Relaxed structures from a DFT study of the reaction CH3CH2OH* → CH3CH2O* + H* on Mo(110) precovered with 5.3 Br per nm²

They can include metastable forms and reference structures, such as a clean host or a free molecule. Learned potentials proposed many of the starting structures, and made any amorphous part.

A slab (Br6Mo64), relaxed in rev-vdW-DF2 with the first 32 atoms held:
70
Lattice="10.9074 0 0 -3.6358 10.2836 0 0 0 25" pbc="T T F"
Mo 0 0 6
Mo 2.727 0 6
Mo 5.454 0 6
Mo 8.181 0 6
Mo -0.909 2.571 6
Mo 1.818 2.571 6
Mo 4.545 2.571 6
Mo 7.272 2.571 6
Mo -1.818 5.142 6
Mo 0.909 5.142 6
Mo 3.636 5.142 6
Mo 6.363 5.142 6
Mo -2.727 7.713 6
Mo 0 7.713 6
Mo 2.727 7.713 6
Mo 5.454 7.713 6
Mo 0.909 1.285 8.226
Mo 3.636 1.285 8.226
Mo 6.363 1.285 8.226
Mo 9.089 1.285 8.226
Mo 0 3.856 8.226
Mo 2.727 3.856 8.226
Mo 5.454 3.856 8.226
Mo 8.181 3.856 8.226
Mo -0.909 6.427 8.226
Mo 1.818 6.427 8.226
Mo 4.545 6.427 8.226
Mo 7.272 6.427 8.226
Mo -1.818 8.998 8.226
Mo 0.909 8.998 8.226
Mo 3.636 8.998 8.226
Mo 6.363 8.998 8.226
Mo 8.158 0.006 10.428
Mo 7.276 2.594 10.441
Mo 6.379 5.133 10.45
Mo 0.893 5.151 10.413
Mo -0.01 7.702 10.447
Mo -0.893 10.271 10.423
Mo 1.822 2.565 10.487
Mo 4.543 2.565 10.474
Mo 9.993 2.571 10.458
Mo 3.638 5.138 10.475
Mo -1.82 5.155 10.468
Mo -2.729 7.722 10.47
Mo 2.723 7.721 10.495
Mo 5.454 7.72 10.488
Mo 1.817 10.281 10.46
Mo 7.27 10.282 10.485
Mo 0.999 1.223 12.587
Mo 6.446 1.247 12.551
Mo 9.077 1.318 12.647
Mo -0.047 3.86 12.648
Mo 2.639 3.932 12.57
Mo 8.191 3.863 12.581
Mo -0.817 6.372 12.583
Mo 4.603 6.372 12.581
Mo 0.8 9.06 12.602
Mo 6.24 9.059 12.605
Mo 3.616 1.322 12.687
Mo 5.437 3.859 12.715
Mo 7.263 6.446 12.711
Mo 1.808 6.454 12.665
Mo -1.79 8.966 12.654
Mo 3.639 8.963 12.752
Br -0.291 2.133 14.726
Br 7.577 8.316 14.74
Br 2.061 10.19 14.71
Br 3.737 3.046 14.767
Br 7.089 4.636 14.794
Br 3.385 6.993 14.791
